Relaxed structures from a DFT study of the aqueous cleavage of the Si-N bond of Si(OH)3-NHBH2 (a cluster model of SiBN) by water (helped by H3PO4); 3 further explicit waters

They can include metastable forms and fragments. Learned potentials proposed many of the starting structures.

The reactants' complex (1 B, 17 H, 1 N, 11 O, 1 P and 1 Si atoms, singlet), relaxed in B3LYP-D4 in a continuum of water:
32
pbc="F F F"
B 0.057 -2.363 -3.421
N 0.785 -1.217 -3.062
Si 0.716 -0.381 -1.557
O -0.859 -0.121 -1.132
O 1.425 -1.277 -0.379
O 1.481 1.039 -1.805
O 1.814 2.218 0.661
O -1.277 -0.971 1.545
P -0.352 -0.077 2.494
O 1.055 -0.026 1.955
O -0.253 -0.879 3.877
O -1.075 1.227 2.69
O -0.598 3.094 1.064
O -1.78 2.459 -1.115
O -0.183 -3.245 0.825
H 0.231 -2.877 -4.5
H -0.742 -2.826 -2.639
H 1.458 -0.861 -3.742
H -1.145 -0.429 -0.245
H 1.389 -0.87 0.532
H 1.685 1.572 -0.999
H 0.38 2.913 0.87
H 2.615 2.665 0.975
H -0.919 -1.897 1.345
H 1.676 1.423 1.243
H -1.093 -0.952 4.361
H -0.847 2.35 1.748
H -1.109 2.881 0.194
H -1.523 1.509 -1.203
H -2.748 2.465 -1.049
H 0.472 -2.788 0.253
H -0.739 -3.757 0.216

The products' complex (1 B, 17 H, 1 N, 11 O, 1 P and 1 Si atoms, singlet), relaxed in B3LYP-D4 in a continuum of water:
32
pbc="F F F"
B 3.865 1.267 -0.901
N 3.064 0.922 -1.98
Si -0.137 1.925 0.22
O 0.817 3.198 -0.135
O -0.03 1.489 1.805
O -1.62 2.427 -0.223
O 0.219 0.556 -0.604
O -3.117 0.008 -0.001
P -2.978 -1.042 -1.17
O -2.724 -2.449 -0.512
O -1.682 -0.642 -1.98
O -4.158 -1.081 -2.057
O 1.595 -1.459 0.441
O -2.008 -0.505 2.231
O -0.732 -2.701 1.171
H 3.359 1.435 0.185
H 5.058 1.399 -1.055
H 2.057 0.794 -1.904
H 1.772 3.122 0.013
H -0.021 2.18 2.486
H -2.323 1.746 -0.209
H -0.94 -0.211 -1.46
H 0.774 -0.161 -0.185
H -2.703 -0.233 0.922
H -1.923 -2.55 0.095
H 3.426 0.769 -2.918
H 2.173 -1.222 1.185
H 2.181 -1.868 -0.217
H -1.531 -1.345 2.036
H -1.301 0.174 2.276
H -0.589 -3.583 1.546
H 0.155 -2.359 0.901
